Relaxed structures: P42/mnm RuO2(110) on P6422 TaSi2(10-10)

3 cells of RuO2(110) on 2 of TaSi2(10-10), with [1-10] along [0001]; the film is strained by +3.7% and +2.2% in the plane and −0.9% along its normal. The learned potential PET-MAD placed the film on the substrate, for up to three pairs of terminations. DFT then relaxed up to 6 Å on each side of the interface, with the rest of the substrate held and the rest of the film rigid, and the same atoms of each slab alone.

The interface (48 O, 24 Ru, 36 Si and 18 Ta atoms), relaxed in r2SCAN+rVV10:
126
Lattice="0 6.5525 0 -9.5344 0 0 0 0 38.4" pbc="T T F"
Si -8.162 2.404 7.265
Si -3.395 2.404 7.265
Si -6.132 6.343 7.269
Si -1.365 6.343 7.269
Si -4.768 4.369 7.692
Si -0.001 4.369 7.692
Ta -8.403 0.007 8.42
Ta -3.635 0.007 8.42
Ta -5.897 2.18 8.424
Ta -1.13 2.18 8.424
Si -7.15 4.37 9.044
Si -2.383 4.37 9.044
Si -8.261 2.169 9.85
Si -3.494 2.169 9.85
Si -6.037 0.018 9.851
Si -1.27 0.018 9.851
Ta -4.77 4.369 10.468
Ta -0.003 4.369 10.468
Si -6.005 2.205 11.125
Si -1.238 2.205 11.125
Si -8.296 6.534 11.122
Si -3.529 6.534 11.122
Si -7.152 4.369 11.738
Si -2.385 4.369 11.738
Ta -5.959 0 12.502
Ta -1.192 0 12.502
Ta -8.343 2.184 12.502
Ta -3.575 2.184 12.502
Si -9.527 4.374 13.249
Si -4.771 4.369 13.262
Si -3.645 0.011 13.935
Si -1.127 2.181 13.901
Si -8.399 0.006 13.953
Si -5.898 2.178 13.959
Ta -2.389 4.368 14.531
Ta -7.138 4.378 14.566
Si -8.366 2.192 15.195
Si -3.623 2.2 15.246
Si -1.174 6.546 15.236
Si -5.917 0.022 15.282
Si -9.526 4.413 15.804
Si -4.777 4.349 15.877
Ta -1.108 2.219 16.502
Ta -3.606 0.008 16.606
Ta -8.426 0.037 16.708
Ta -5.91 2.171 16.793
Si -2.37 4.396 17.296
Si -7.187 4.436 17.358
Si -8.409 2.285 17.858
Si -1.393 0.017 18.087
Si -3.11 2.185 18.093
Si -5.88 6.473 18.126
Ta -4.73 4.268 18.646
Ta -0.098 4.431 18.664
O -5.612 2.619 19.248
O -2.247 2.379 19.509
O -8.609 2.669 19.494
O -3.804 4.613 20.385
Ru -2.158 5.932 20.532
Ru -5.426 5.965 20.514
O -3.81 0.553 20.58
O -6.999 4.646 20.632
O -0.604 4.564 20.587
O -0.58 0.581 20.733
O -7.047 0.699 20.654
Ru -3.873 2.486 20.687
Ru -8.513 5.949 20.672
Ru -0.678 2.482 20.784
Ru -7.027 2.667 20.762
O -2.29 2.514 21.896
O -8.622 2.598 21.926
O -5.432 2.581 21.869
O -2.283 5.776 22.531
O -8.643 5.742 22.587
O -5.454 5.793 22.563
Ru -3.873 5.778 23.738
O -7.046 1.228 23.779
O -3.878 1.225 23.774
O -0.691 1.219 23.777
Ru -8.637 2.497 23.81
Ru -5.456 2.509 23.795
Ru -2.291 2.501 23.801
O -7.038 3.78 23.801
O -3.871 3.782 23.791
O -0.705 3.771 23.803
Ru -7.036 5.774 23.762
Ru -0.704 5.76 23.759
O -8.637 5.773 24.982
O -5.459 5.773 24.982
O -2.281 5.773 24.982
O -8.638 2.497 25.701
O -5.46 2.497 25.701
O -2.281 2.497 25.701
O -7.048 0.482 26.908
O -3.87 0.482 26.908
O -0.692 0.482 26.908
Ru -7.048 2.498 26.899
Ru -3.87 2.498 26.899
Ru -0.692 2.498 26.899
O -7.048 4.514 26.908
O -3.87 4.514 26.908
O -0.691 4.514 26.908
Ru -8.637 5.776 26.922
Ru -5.459 5.776 26.922
Ru -2.281 5.776 26.922
O -8.639 2.498 28.094
O -5.461 2.498 28.094
O -2.282 2.498 28.094
O -8.637 5.775 28.852
O -5.459 5.775 28.852
O -2.281 5.775 28.852
Ru -8.639 2.503 29.952
Ru -5.46 2.503 29.952
Ru -2.282 2.503 29.952
O -7.051 1.269 30.104
O -3.873 1.269 30.104
O -0.695 1.269 30.104
O -7.049 3.736 30.103
O -3.871 3.736 30.103
O -0.693 3.736 30.103
Ru -7.053 5.777 30.128
Ru -3.875 5.777 30.128
Ru -0.697 5.777 30.128
O -8.644 5.778 31.177
O -5.466 5.778 31.177
O -2.288 5.778 31.177

The strained slab of P42/mnm RuO2(110) alone (48 O and 24 Ru atoms), relaxed in r2SCAN+rVV10:
72
Lattice="0 6.5525 0 -9.5344 0 0 0 0 25.6" pbc="T T F"
O -8.629 2.518 6.984
O -5.451 2.519 6.984
O -2.273 2.519 6.983
Ru -7.04 2.518 8.024
Ru -3.862 2.519 8.024
Ru -0.684 2.518 8.024
O -7.041 0.48 8.077
O -3.862 0.48 8.076
O -0.683 0.48 8.076
O -7.04 4.557 8.076
O -3.862 4.557 8.076
O -0.684 4.557 8.075
Ru -8.629 5.794 8.214
Ru -5.451 5.795 8.214
Ru -2.273 5.795 8.214
O -8.629 2.517 9.323
O -5.451 2.518 9.324
O -2.273 2.518 9.324
O -8.629 5.795 10.061
O -5.451 5.795 10.061
O -2.273 5.796 10.061
O -7.041 1.25 11.232
O -3.863 1.25 11.232
O -0.685 1.25 11.233
Ru -8.63 2.517 11.224
Ru -5.452 2.517 11.224
Ru -2.274 2.517 11.224
O -7.041 3.783 11.234
O -3.863 3.783 11.236
O -0.685 3.783 11.233
Ru -7.04 5.792 11.249
Ru -3.862 5.793 11.248
Ru -0.684 5.793 11.248
O -8.629 5.795 12.441
O -5.451 5.795 12.441
O -2.273 5.795 12.441
O -8.629 2.518 13.159
O -5.451 2.518 13.159
O -2.273 2.518 13.159
O -7.04 0.503 14.366
O -3.862 0.503 14.366
O -0.684 0.503 14.366
Ru -7.04 2.519 14.357
Ru -3.862 2.519 14.357
Ru -0.684 2.519 14.357
O -7.039 4.536 14.366
O -3.861 4.536 14.366
O -0.683 4.536 14.366
Ru -8.629 5.798 14.38
Ru -5.45 5.798 14.38
Ru -2.272 5.798 14.38
O -8.63 2.519 15.552
O -5.452 2.519 15.552
O -2.274 2.519 15.552
O -8.629 5.796 16.31
O -5.451 5.796 16.31
O -2.273 5.796 16.31
Ru -8.63 2.524 17.41
Ru -5.452 2.524 17.41
Ru -2.274 2.524 17.41
O -7.043 1.29 17.562
O -3.865 1.29 17.562
O -0.686 1.29 17.562
O -7.041 3.757 17.562
O -3.863 3.757 17.562
O -0.685 3.757 17.562
Ru -7.045 5.798 17.587
Ru -3.867 5.798 17.587
Ru -0.689 5.798 17.587
O -8.636 5.799 18.636
O -5.457 5.799 18.636
O -2.279 5.799 18.636
